Relaxed structures from a DFT study of Hg on Si's site in SiC (P63mc)

They can include metastable forms and reference structures, such as a clean host or a free molecule. Learned potentials proposed many of the starting structures, and made any amorphous part.

A periodic cell (C80HgSi79, net moment 2 μB), relaxed in HSE06:
160
Lattice="-6.1558 10.6622 0 7.6948 -2.6655 -10.0772 -12.3116 -5.3311 0" pbc="T T T"
Si -3.079 -5.33 -10.075
Si -4.617 -2.668 -10.072
Si -1.536 -2.665 -10.076
Si 4.615 -2.671 -10.075
Si -6.152 0 -10.074
Si 3.076 -0.002 -10.073
Si 6.154 -0.005 -10.071
Si 1.534 2.667 -10.074
Si 4.614 2.667 -10.07
C -1.542 2.411 -8.312
C -3.299 5.455 -8.314
C 0.226 5.461 -8.309
C -6.16 -5.334 -8.183
C -3.082 -5.325 -8.187
C -7.695 -2.666 -8.182
C -4.622 -2.674 -8.184
C -1.54 -2.667 -8.188
C 1.523 -2.651 -8.194
C 4.615 -2.668 -8.184
C -9.202 0.007 -8.188
C -6.147 0 -8.187
C -3.088 -0.027 -8.19
C 0.006 -0.021 -8.194
C 3.076 -0.001 -8.185
C -10.75 2.689 -8.188
C -7.691 2.668 -8.19
C -4.616 2.665 -8.191
C 1.538 2.665 -8.184
C -6.186 5.335 -8.195
Si -4.614 -6.207 -7.554
Si -6.159 -3.559 -7.555
Si -3.079 -3.553 -7.557
Si -0.006 -3.553 -7.558
Si -7.679 -0.889 -7.554
Si -4.621 -0.902 -7.556
Si -1.539 -0.894 -7.557
Si 1.54 -0.889 -7.555
Si 4.615 -0.888 -7.554
Si -3.099 1.745 -7.553
Si 0.017 1.749 -7.552
Si -9.225 1.781 -7.554
Si -6.155 1.777 -7.559
Si 3.079 1.775 -7.554
Si -7.708 4.443 -7.558
Si -4.656 4.44 -7.555
Si -3.094 7.136 -7.552
Si 0.019 7.143 -7.551
Hg -1.542 4.442 -7.497
Si 1.58 4.441 -7.55
C -7.697 -6.223 -5.661
C -9.238 -3.555 -5.662
C -6.158 -3.556 -5.663
C -3.078 -3.554 -5.665
C -10.775 -0.884 -5.657
C -7.693 -0.888 -5.662
C -4.616 -0.889 -5.663
C -1.539 -0.889 -5.664
C 1.538 -0.89 -5.661
C -12.31 1.77 -5.659
C -9.23 1.778 -5.662
C -6.151 1.78 -5.667
C -3.072 1.779 -5.659
C -0.007 1.78 -5.66
C -10.773 4.443 -5.662
C -7.694 4.443 -5.664
C -4.611 4.446 -5.661
C -6.155 7.107 -5.664
C -3.078 7.1 -5.66
C -1.536 4.443 -5.379
Si -6.158 -5.334 -5.041
Si -7.699 -2.667 -5.044
Si -4.618 -2.667 -5.044
Si -1.538 -2.666 -5.043
Si -12.305 0.003 -4.977
Si -9.232 0.002 -5.037
Si -6.153 0.004 -5.044
Si -3.076 0.001 -5.039
Si -0.002 0.003 -5.04
Si 3.076 -0.001 -5.038
Si -10.773 2.663 -5.041
Si -7.689 2.666 -5.044
Si -4.611 2.668 -5.038
Si -1.539 2.66 -4.977
Si 1.534 2.668 -5.037
Si -9.233 5.331 -5.043
Si -6.153 5.331 -5.039
Si -3.082 5.333 -4.978
Si -4.615 7.993 -5.04
Si -1.539 7.99 -5.037
C -9.235 -5.332 -3.15
C -7.702 -2.668 -3.16
C -4.621 -2.666 -3.157
C -6.153 0.006 -3.16
C -3.077 -0.001 -3.15
C 0 0.004 -3.154
C -10.774 2.662 -3.155
C -7.688 2.664 -3.16
C -12.315 5.328 -3.155
C -9.234 5.329 -3.157
C -6.156 5.332 -3.15
C -7.692 7.998 -3.155
C -4.613 7.994 -3.154
C -10.776 -2.664 -3.148
C -12.289 0.012 -3.098
C -9.23 0.002 -3.148
C -1.54 2.639 -3.097
C -13.849 2.662 -3.147
C -4.614 2.667 -3.147
C -3.1 5.343 -3.098
Si -10.773 -4.441 -2.52
Si -7.696 -4.443 -2.523
Si -12.312 -1.778 -2.501
Si -9.237 -1.776 -2.522
Si -6.167 -1.771 -2.544
Si -3.08 -1.776 -2.531
Si -13.85 0.888 -2.501
Si -10.762 0.893 -2.497
Si -7.692 0.889 -2.525
Si -4.615 0.888 -2.521
Si -1.539 0.875 -2.497
Si -9.232 3.543 -2.542
Si -15.387 3.553 -2.52
Si -12.31 3.551 -2.521
Si -6.154 3.555 -2.52
Si -3.079 3.553 -2.5
Si -10.777 6.216 -2.533
Si -7.694 6.218 -2.531
Si -4.627 6.226 -2.497
Si -6.144 8.891 -2.539
C -6.18 -1.765 -0.666
C -9.233 3.528 -0.663
C -6.132 8.899 -0.659
C -10.77 -4.439 -0.625
C -12.314 -1.78 -0.61
C -9.239 -1.775 -0.627
C -13.851 0.889 -0.609
C -10.768 0.888 -0.61
C -7.694 0.888 -0.63
C -4.616 0.887 -0.624
C -1.539 0.877 -0.607
C -15.383 3.555 -0.625
C -12.308 3.553 -0.625
C -6.156 3.555 -0.623
C -3.081 3.552 -0.609
C -13.85 6.221 -0.627
C -10.777 6.217 -0.641
C -7.694 6.218 -0.637
C -4.625 6.225 -0.607
C -9.235 8.886 -0.637
Si -9.236 5.308 -0.059
Si -10.795 8.006 -0.06
Si -7.675 8.007 -0.057
Si -7.701 -2.663 -0.011
Si -6.159 0 -0.01
Si -16.923 2.671 -0.001
Si -10.77 2.662 -0.003
Si -7.695 2.662 -0.009
Si -18.46 5.332 -0.001
Si -15.388 5.332 -0.003
Si -12.311 5.331 -0.006

A periodic cell (C80HgSi79, charge +1, net moment 3 μB), relaxed in HSE06:
160
Lattice="-6.1558 10.6622 0 7.6948 -2.6655 -10.0772 -12.3116 -5.3311 0" pbc="T T T"
Si -7.695 -2.665 -10.073
Si -4.618 -2.669 -10.074
Si 3.077 -0.001 -10.075
Si 6.154 -0.002 -10.073
C -1.541 2.392 -8.29
C -3.317 5.466 -8.291
C 0.242 5.47 -8.29
C -6.159 -5.332 -8.186
C -3.082 -5.323 -8.19
C -7.693 -2.666 -8.185
C -4.622 -2.675 -8.187
C -1.542 -2.667 -8.19
C 4.617 -2.664 -8.185
C 1.52 -2.647 -8.194
C -9.195 0.008 -8.191
C -6.146 -0.001 -8.188
C -3.089 -0.033 -8.192
C 0.007 -0.026 -8.194
C 3.078 0 -8.186
C -10.747 2.694 -8.191
C -7.691 2.669 -8.19
C -4.618 2.664 -8.188
C 1.541 2.665 -8.185
C -6.191 5.337 -8.195
Si -4.613 -6.201 -7.555
Si -6.158 -3.558 -7.556
Si -3.08 -3.552 -7.557
Si -0.009 -3.551 -7.557
Si -7.674 -0.891 -7.555
Si -4.624 -0.906 -7.556
Si -1.54 -0.898 -7.557
Si 1.543 -0.887 -7.554
Si 4.617 -0.882 -7.554
Si -9.222 1.783 -7.555
Si -6.159 1.774 -7.558
Si 3.085 1.775 -7.555
Si -7.713 4.443 -7.557
Si -4.676 4.434 -7.55
Hg -1.537 4.444 -7.564
Si -3.114 1.73 -7.549
Si 0.033 1.736 -7.549
Si 1.6 4.437 -7.549
Si -3.098 7.156 -7.549
Si 0.025 7.163 -7.55
C -7.696 -6.221 -5.661
C -9.235 -3.555 -5.663
C -6.157 -3.556 -5.663
C -3.078 -3.553 -5.663
C -10.767 -0.886 -5.661
C -7.691 -0.889 -5.663
C -4.617 -0.892 -5.663
C -1.538 -0.889 -5.663
C 1.54 -0.888 -5.662
C -12.308 1.779 -5.662
C -9.231 1.778 -5.663
C -6.153 1.778 -5.666
C -3.079 1.772 -5.66
C 0 1.775 -5.661
C -10.773 4.446 -5.662
C -7.697 4.443 -5.664
C -4.621 4.444 -5.661
C -6.156 7.108 -5.663
C -3.08 7.109 -5.661
C -1.539 4.442 -5.379
Si -9.233 -5.331 -5.037
Si -6.157 -5.331 -5.039
Si -10.77 -2.666 -5.035
Si -7.695 -2.667 -5.042
Si -4.619 -2.668 -5.042
Si -1.541 -2.666 -5.041
Si -12.271 0.023 -4.996
Si -9.223 0.004 -5.037
Si -6.153 0.001 -5.042
Si -3.079 -0.009 -5.037
Si 0 -0.005 -5.038
Si -1.54 2.62 -4.994
Si -13.85 2.668 -5.034
Si -10.766 2.671 -5.039
Si -7.691 2.666 -5.042
Si -4.619 2.664 -5.034
Si -9.235 5.333 -5.041
Si -6.164 5.334 -5.037
Si -3.117 5.353 -4.994
Si -4.621 7.999 -5.038
C -9.233 -5.331 -3.15
C -7.7 -2.667 -3.157
C -4.62 -2.666 -3.153
C -9.231 0.001 -3.15
C -6.154 0.004 -3.157
C 0.001 0.003 -3.153
C -10.773 2.664 -3.154
C -7.69 2.664 -3.157
C -12.314 5.329 -3.152
C -9.234 5.33 -3.152
C -7.692 7.998 -3.151
C -4.613 7.996 -3.153
C -10.774 -2.664 -3.15
C -12.3 0.006 -3.116
C -3.078 -0.002 -3.149
C -13.849 2.664 -3.148
C -4.616 2.666 -3.147
C -1.54 2.651 -3.115
C -6.157 5.332 -3.149
C -3.09 5.337 -3.114
Si -10.77 -4.441 -2.52
Si -7.695 -4.442 -2.522
Si -12.308 -1.78 -2.506
Si -9.234 -1.776 -2.521
Si -6.165 -1.773 -2.541
Si -3.08 -1.777 -2.529
Si -13.85 0.893 -2.506
Si -10.76 0.893 -2.506
Si -7.692 0.889 -2.524
Si -4.617 0.887 -2.519
Si -1.539 0.874 -2.504
Si -9.232 3.545 -2.539
Si -15.387 3.556 -2.519
Si -12.31 3.554 -2.52
Si -6.156 3.554 -2.519
Si -3.082 3.551 -2.505
Si -10.777 6.217 -2.53
Si -7.694 6.219 -2.528
Si -4.629 6.227 -2.504
Si -6.146 8.891 -2.536
C -6.18 -1.765 -0.653
C -9.234 3.528 -0.652
C -10.768 -4.438 -0.626
C -12.314 -1.78 -0.617
C -9.239 -1.775 -0.628
C -13.851 0.889 -0.616
C -10.772 0.885 -0.618
C -7.696 0.887 -0.63
C -4.617 0.888 -0.623
C -1.538 0.882 -0.614
C -15.382 3.556 -0.626
C -12.308 3.553 -0.625
C -6.156 3.554 -0.623
C -3.08 3.553 -0.615
C -13.849 6.221 -0.626
C -10.775 6.218 -0.631
C -7.693 6.219 -0.629
C -4.62 6.223 -0.614
C -9.234 8.886 -0.629
C -6.13 8.9 -0.649
Si -9.235 5.307 -0.062
Si -10.795 8.007 -0.062
Si -7.672 8.009 -0.061
Si -12.302 -5.323 -0.003
Si -10.774 -2.663 0
Si -7.705 -2.664 -0.009
Si -9.233 -0.001 -0.001
Si -6.16 0.005 -0.008
Si -3.079 0 0.001
Si -16.916 2.67 -0.003
Si -13.846 2.666 0.001
Si -10.775 2.658 -0.004
Si -7.692 2.659 -0.008
Si -15.387 5.333 -0.003
Si -12.314 5.329 -0.004
Si -6.155 5.33 0.001

A periodic cell (C80HgSi79, charge -2), relaxed in HSE06:
160
Lattice="-6.1558 10.6622 0 7.6948 -2.6655 -10.0772 -12.3116 -5.3311 0" pbc="T T T"
Si -6.155 -5.33 -10.076
Si -4.612 2.669 -10.041
Si -1.545 2.671 -10.039
Si -3.077 5.323 -10.04
C -6.158 -5.33 -8.191
C -3.075 -5.332 -8.193
C -7.694 -2.667 -8.189
C -4.615 -2.661 -8.192
C -1.538 -2.664 -8.191
C 1.539 -2.663 -8.186
C 4.614 -2.668 -8.195
C -9.236 -0.001 -8.188
C -6.166 0.001 -8.198
C -3.074 0.008 -8.201
C 0.001 0.001 -8.185
C 3.071 0.002 -8.198
C -10.776 2.665 -8.189
C -7.7 2.658 -8.198
C 1.542 2.664 -8.184
C -6.148 5.332 -8.201
C -0.001 5.331 -8.188
C -4.642 2.651 -8.147
C -1.513 2.654 -8.143
C -3.076 5.358 -8.145
Si -4.616 -6.219 -7.552
Si -6.153 -3.552 -7.551
Si -3.077 -3.553 -7.553
Si 0 -3.557 -7.56
Si -7.695 -0.89 -7.557
Si -4.617 -0.872 -7.574
Si -1.542 -0.886 -7.559
Si 1.534 -0.89 -7.558
Si 4.606 -0.894 -7.572
Si -9.236 1.779 -7.557
Si -3.077 1.782 -7.55
Si 3.08 1.776 -7.556
Si -7.681 4.435 -7.574
Si -4.614 4.441 -7.551
Si 1.537 4.442 -7.557
Si -0.004 7.109 -7.557
Si -6.166 1.771 -7.542
Si 0.008 1.773 -7.536
Si -1.54 4.443 -7.547
Si -3.08 7.116 -7.538
C -7.722 -6.233 -5.704
C -9.233 -3.556 -5.662
C -6.155 -3.553 -5.666
C -3.078 -3.553 -5.668
C -10.772 -0.889 -5.66
C -7.695 -0.89 -5.663
C -4.617 -0.859 -5.705
C -1.543 -0.887 -5.664
C 1.529 -0.89 -5.664
C -12.314 1.78 -5.662
C -9.236 1.778 -5.662
C -6.164 1.773 -5.654
C -3.073 1.783 -5.656
C -10.773 4.444 -5.666
C -7.67 4.429 -5.705
C -4.612 4.442 -5.657
C -1.533 4.447 -5.652
C -6.158 7.106 -5.664
C 0.009 1.773 -5.644
C -3.084 7.112 -5.649
Si -6.184 -5.346 -5.042
Si -10.767 -2.667 -5.031
Si -7.687 -2.671 -5.032
Si -1.547 -2.67 -5.035
Si -4.615 -2.634 -5.044
Si -12.308 0.005 -5.034
Si -9.23 0.002 -5.036
Si -6.153 0.001 -5.034
Si -3.083 0.006 -5.037
Si -0.006 -0.004 -5.031
Si 3.072 -0.007 -5.038
Si -10.774 2.676 -5.032
Si -7.693 2.668 -5.034
Si -4.619 2.664 -5.038
Si -1.534 2.669 -5.034
Si -9.206 5.318 -5.043
Si -6.153 5.325 -5.038
Si -3.077 5.331 -5.034
Si -4.624 7.995 -5.034
Si -1.546 8 -5.033
C -9.286 -5.331 -3.151
C -4.613 -2.403 -3.248
C -12.547 5.196 -3.247
C -9.004 5.205 -3.248
C -10.772 -2.664 -3.144
C -7.694 -2.668 -3.148
C -12.303 0.004 -3.146
C -9.234 0 -3.148
C -6.175 0.025 -3.147
C -3.057 0.042 -3.148
C -0.017 0 -3.144
C -13.875 2.623 -3.147
C -7.681 2.638 -3.147
C -10.773 2.67 -3.148
C -4.614 2.665 -3.149
C -1.527 2.681 -3.145
C -6.109 5.332 -3.149
C -3.068 5.318 -3.146
C -7.697 7.996 -3.15
C -4.625 7.994 -3.147
Si -7.717 -4.467 -2.534
Si -10.794 -4.446 -2.52
Si -12.304 -1.768 -2.518
Si -9.224 -1.78 -2.52
Si -6.14 -1.756 -2.534
Si -3.089 -1.75 -2.534
Si -13.854 0.874 -2.52
Si -10.768 0.901 -2.521
Si -7.69 0.892 -2.522
Si -4.62 0.887 -2.525
Si -1.54 0.906 -2.519
Si -12.343 3.55 -2.533
Si -15.397 3.551 -2.527
Si -9.206 3.559 -2.534
Si -6.156 3.555 -2.526
Si -3.078 3.55 -2.52
Hg -10.777 6.218 -2.518
Si -7.676 6.198 -2.533
Si -4.6 6.215 -2.521
Si -6.169 8.88 -2.519
C -10.778 -4.443 -0.624
C -12.31 -1.774 -0.624
C -9.231 -1.777 -0.625
C -6.148 -1.776 -0.627
C -13.851 0.885 -0.623
C -10.771 0.892 -0.625
C -7.694 0.89 -0.621
C -4.618 0.889 -0.626
C -1.54 0.892 -0.622
C -15.395 3.552 -0.631
C -12.317 3.557 -0.626
C -9.229 3.561 -0.627
C -6.157 3.555 -0.627
C -3.079 3.553 -0.624
C -13.852 6.213 -0.627
C -7.694 6.216 -0.624
C -4.614 6.219 -0.622
C -9.238 8.886 -0.627
C -6.159 8.884 -0.622
C -10.773 6.219 -0.342
Si -10.77 -2.665 -0.001
Si -7.682 -2.671 -0.016
Si -12.308 0.004 0
Si -9.232 0.002 -0.003
Si -6.155 -0.007 -0.003
Si -3.081 -0.008 -0.007
Si -0.003 -0.001 0
Si -13.85 2.671 -0.008
Si -10.77 2.681 -0.015
Si -7.7 2.671 -0.003
Si -4.622 2.665 -0.007
Si -15.386 5.329 -0.008
Si -6.162 5.333 -0.002
Si -3.077 5.331 0.001
Si -7.705 7.991 -0.009
Si -4.619 7.997 -0.003

A periodic cell (C80HgSi79, charge -1, net moment 1 μB), relaxed in HSE06:
160
Lattice="-6.1558 10.6622 0 7.6948 -2.6655 -10.0772 -12.3116 -5.3311 0" pbc="T T T"
Si 1.539 -2.665 -10.075
Si -4.62 2.675 -10.036
Si -1.536 2.677 -10.034
Si -3.077 5.335 -10.025
C -6.158 -5.331 -8.193
C -3.074 -5.333 -8.194
C -7.695 -2.667 -8.19
C -4.615 -2.663 -8.192
C -1.537 -2.663 -8.192
C 1.539 -2.662 -8.186
C 4.615 -2.668 -8.194
C -9.235 -0.001 -8.187
C -6.162 0 -8.196
C -3.075 0.008 -8.198
C 0 0.002 -8.187
C 3.07 0.002 -8.198
C -10.775 2.665 -8.189
C -7.699 2.657 -8.197
C 1.542 2.664 -8.184
C -6.148 5.332 -8.199
C 0 5.331 -8.185
C -4.639 2.654 -8.147
C -1.516 2.657 -8.144
C -3.076 5.36 -8.14
Si -4.616 -6.219 -7.556
Si -6.157 -3.554 -7.562
Si -3.073 -3.555 -7.564
Si 0.001 -3.556 -7.56
Si -7.695 -0.89 -7.559
Si -4.616 -0.877 -7.577
Si -1.541 -0.885 -7.561
Si 1.534 -0.888 -7.559
Si 4.605 -0.893 -7.575
Si -9.236 1.778 -7.558
Si 3.079 1.776 -7.557
Si -7.681 4.434 -7.577
Si 1.538 4.442 -7.555
Si -0.003 7.11 -7.556
Si -6.165 1.771 -7.543
Si -3.077 1.781 -7.549
Si 0.009 1.773 -7.537
Si -4.613 4.442 -7.548
Si -1.538 4.445 -7.543
Si -3.079 7.12 -7.536
C -7.724 -6.233 -5.706
C -9.233 -3.556 -5.662
C -6.16 -3.556 -5.672
C -3.072 -3.557 -5.674
C -10.771 -0.888 -5.66
C -7.696 -0.891 -5.663
C -4.616 -0.868 -5.693
C -1.542 -0.889 -5.664
C 1.528 -0.89 -5.665
C -12.314 1.78 -5.661
C -9.235 1.778 -5.662
C -6.16 1.769 -5.654
C -3.073 1.779 -5.655
C -10.773 4.445 -5.668
C -7.666 4.426 -5.706
C -4.61 4.44 -5.656
C -1.532 4.446 -5.65
C -6.157 7.105 -5.664
C 0.008 1.773 -5.646
C -3.084 7.112 -5.648
Si -6.189 -5.349 -5.059
Si -4.615 -2.656 -5.087
Si -9.201 5.314 -5.062
Si -10.768 -2.666 -5.032
Si -7.693 -2.669 -5.037
Si -1.541 -2.669 -5.039
Si -12.308 0.005 -5.034
Si -9.233 0.003 -5.037
Si -6.157 -0.002 -5.039
Si -3.077 0.004 -5.04
Si -0.005 -0.003 -5.033
Si 3.069 -0.006 -5.041
Si -10.774 2.675 -5.036
Si -7.691 2.666 -5.04
Si -4.617 2.662 -5.038
Si -1.534 2.668 -5.034
Si -6.149 5.325 -5.039
Si -3.075 5.331 -5.034
Si -4.622 7.996 -5.034
Si -1.547 8 -5.037
C -4.613 -2.392 -3.258
C -12.549 5.221 -3.256
C -8.998 5.227 -3.258
C -9.291 -5.332 -3.152
C -7.675 2.643 -3.151
C -10.775 -2.663 -3.145
C -7.702 -2.669 -3.149
C -12.303 0.006 -3.146
C -9.234 0.003 -3.148
C -6.164 0.012 -3.15
C -3.067 0.026 -3.15
C -0.018 -0.001 -3.145
C -13.874 2.634 -3.149
C -10.773 2.679 -3.149
C -4.611 2.661 -3.148
C -1.531 2.674 -3.146
C -6.103 5.33 -3.15
C -3.065 5.321 -3.146
C -7.689 7.994 -3.15
C -4.623 7.993 -3.147
Si -7.736 -4.464 -2.531
Si -10.797 -4.444 -2.52
Si -12.307 -1.768 -2.518
Si -9.235 -1.776 -2.519
Si -6.178 -1.761 -2.509
Si -3.051 -1.754 -2.511
Si -13.851 0.878 -2.519
Si -10.769 0.903 -2.52
Si -7.694 0.89 -2.519
Si -4.618 0.888 -2.519
Si -1.538 0.902 -2.516
Si -15.4 3.553 -2.525
Si -12.346 3.55 -2.532
Si -9.203 3.555 -2.532
Si -6.148 3.555 -2.523
Si -3.076 3.551 -2.519
Hg -10.775 6.166 -2.5
Si -7.655 6.201 -2.529
Si -4.595 6.216 -2.519
Si -6.159 8.883 -2.517
C -10.779 -4.442 -0.624
C -12.31 -1.773 -0.624
C -9.233 -1.774 -0.625
C -6.151 -1.775 -0.62
C -13.849 0.889 -0.624
C -10.77 0.896 -0.625
C -7.694 0.892 -0.623
C -4.618 0.889 -0.624
C -1.54 0.891 -0.623
C -15.394 3.553 -0.63
C -12.316 3.566 -0.627
C -9.23 3.569 -0.628
C -6.156 3.556 -0.627
C -3.078 3.554 -0.624
C -13.856 6.216 -0.627
C -7.69 6.218 -0.623
C -4.613 6.22 -0.622
C -9.235 8.885 -0.62
C -6.157 8.885 -0.621
C -10.773 6.235 -0.348
Si -13.85 -2.663 -0.001
Si -10.772 -2.665 -0.003
Si -7.689 -2.67 -0.008
Si -15.388 0.001 -0.001
Si -12.308 0.005 -0.003
Si -9.233 0.004 -0.003
Si -3.08 -0.003 -0.002
Si -0.002 0 0.001
Si -13.85 2.673 -0.008
Si -10.771 2.683 -0.014
Si -7.699 2.674 -0.003
Si -4.621 2.668 -0.005
Si -15.39 5.329 -0.007
Si -6.157 5.333 0
Si -7.697 7.991 -0.001
Si -4.617 7.997 -0.001

A periodic cell (C80HgSi79, net moment 2 μB), relaxed in HSE06:
160
Lattice="-6.1558 10.6622 0 7.6948 -2.6655 -10.0772 -12.3116 -5.3311 0" pbc="T T T"
Si -3.079 -5.33 -10.076
Si -4.616 -2.668 -10.073
Si 4.616 -2.672 -10.076
Si -6.151 0 -10.076
Si 3.076 -0.002 -10.074
Si 6.154 -0.005 -10.072
Si 1.535 2.667 -10.075
Si 4.614 2.666 -10.071
C -1.541 2.411 -8.313
C -3.299 5.455 -8.315
C 0.227 5.461 -8.31
C -6.159 -5.334 -8.184
C -3.081 -5.325 -8.188
C -7.695 -2.666 -8.183
C -4.621 -2.674 -8.185
C -1.54 -2.668 -8.189
C 1.523 -2.651 -8.195
C 4.616 -2.668 -8.185
C -9.201 0.007 -8.19
C -6.147 0 -8.188
C -3.087 -0.027 -8.191
C 0.006 -0.022 -8.195
C 3.077 -0.001 -8.186
C -10.75 2.688 -8.189
C -7.69 2.668 -8.191
C -4.616 2.665 -8.192
C 1.538 2.665 -8.185
C -6.186 5.335 -8.196
Si -4.614 -6.207 -7.556
Si -6.159 -3.559 -7.556
Si -3.078 -3.553 -7.558
Si -0.005 -3.554 -7.559
Si -7.679 -0.889 -7.556
Si -4.621 -0.902 -7.557
Si -1.539 -0.894 -7.558
Si 1.54 -0.889 -7.556
Si 4.615 -0.889 -7.555
Si -3.099 1.745 -7.554
Si 0.018 1.749 -7.553
Si -9.224 1.781 -7.555
Si -6.154 1.777 -7.56
Si 3.079 1.775 -7.555
Si -7.708 4.443 -7.559
Si -4.656 4.44 -7.556
Si 1.581 4.441 -7.551
Si -3.093 7.135 -7.553
Si 0.019 7.143 -7.552
Hg -1.542 4.442 -7.498
C -7.697 -6.224 -5.662
C -9.238 -3.555 -5.664
C -6.158 -3.556 -5.664
C -3.077 -3.554 -5.666
C -10.774 -0.884 -5.658
C -7.692 -0.888 -5.663
C -4.615 -0.89 -5.664
C -1.538 -0.889 -5.665
C 1.538 -0.89 -5.662
C -12.31 1.77 -5.66
C -9.23 1.778 -5.663
C -6.15 1.779 -5.668
C -3.071 1.779 -5.66
C -0.006 1.78 -5.661
C -10.773 4.442 -5.663
C -7.694 4.443 -5.666
C -4.611 4.446 -5.662
C -6.155 7.107 -5.665
C -3.078 7.1 -5.661
C -1.535 4.443 -5.38
Si -6.158 -5.334 -5.042
Si -7.698 -2.667 -5.045
Si -4.618 -2.667 -5.045
Si -1.538 -2.666 -5.044
Si -12.305 0.003 -4.978
Si -9.232 0.002 -5.038
Si -6.153 0.004 -5.045
Si -3.076 0.001 -5.04
Si -0.001 0.003 -5.041
Si 3.077 -0.001 -5.039
Si -10.772 2.663 -5.042
Si -7.689 2.665 -5.045
Si -4.611 2.668 -5.039
Si -1.538 2.66 -4.978
Si 1.534 2.668 -5.038
Si -9.233 5.331 -5.044
Si -6.153 5.331 -5.04
Si -3.081 5.333 -4.979
Si -4.615 7.992 -5.041
Si -1.538 7.99 -5.038
C -9.234 -5.332 -3.151
C -7.702 -2.668 -3.161
C -4.62 -2.666 -3.159
C -6.153 0.006 -3.162
C -3.077 -0.001 -3.151
C 0.001 0.004 -3.155
C -10.773 2.662 -3.156
C -7.687 2.664 -3.161
C -12.315 5.328 -3.156
C -9.234 5.329 -3.158
C -6.155 5.331 -3.151
C -7.692 7.998 -3.156
C -4.612 7.994 -3.155
C -10.776 -2.664 -3.149
C -12.289 0.012 -3.099
C -9.23 0.002 -3.149
C -1.54 2.639 -3.099
C -13.849 2.662 -3.148
C -4.614 2.666 -3.148
C -3.099 5.343 -3.099
Si -10.772 -4.441 -2.521
Si -7.696 -4.443 -2.524
Si -12.312 -1.778 -2.502
Si -9.236 -1.776 -2.523
Si -6.167 -1.771 -2.545
Si -3.079 -1.776 -2.532
Si -13.85 0.888 -2.502
Si -10.761 0.893 -2.499
Si -7.691 0.889 -2.526
Si -4.615 0.888 -2.522
Si -1.538 0.875 -2.498
Si -9.232 3.543 -2.543
Si -15.387 3.553 -2.521
Si -12.31 3.551 -2.522
Si -6.154 3.555 -2.521
Si -3.078 3.553 -2.501
Si -10.777 6.216 -2.534
Si -7.693 6.218 -2.532
Si -4.627 6.225 -2.498
Si -6.144 8.891 -2.54
C -6.18 -1.765 -0.667
C -9.233 3.528 -0.664
C -6.131 8.898 -0.66
C -10.769 -4.439 -0.626
C -12.313 -1.781 -0.611
C -9.239 -1.775 -0.628
C -13.851 0.889 -0.61
C -10.767 0.887 -0.611
C -7.694 0.888 -0.631
C -4.616 0.887 -0.625
C -1.538 0.877 -0.608
C -15.383 3.554 -0.626
C -12.308 3.552 -0.626
C -6.156 3.555 -0.624
C -3.08 3.552 -0.61
C -13.849 6.22 -0.629
C -10.776 6.217 -0.642
C -7.693 6.218 -0.638
C -4.625 6.225 -0.608
C -9.235 8.885 -0.639
Si -9.235 5.307 -0.06
Si -10.795 8.006 -0.061
Si -7.675 8.007 -0.058
Si -7.7 -2.663 -0.012
Si -9.23 0 0
Si -6.159 0 -0.011
Si -16.923 2.671 -0.002
Si -10.769 2.661 -0.004
Si -7.695 2.662 -0.01
Si -18.46 5.332 -0.002
Si -15.387 5.332 -0.004
Si -12.31 5.331 -0.007
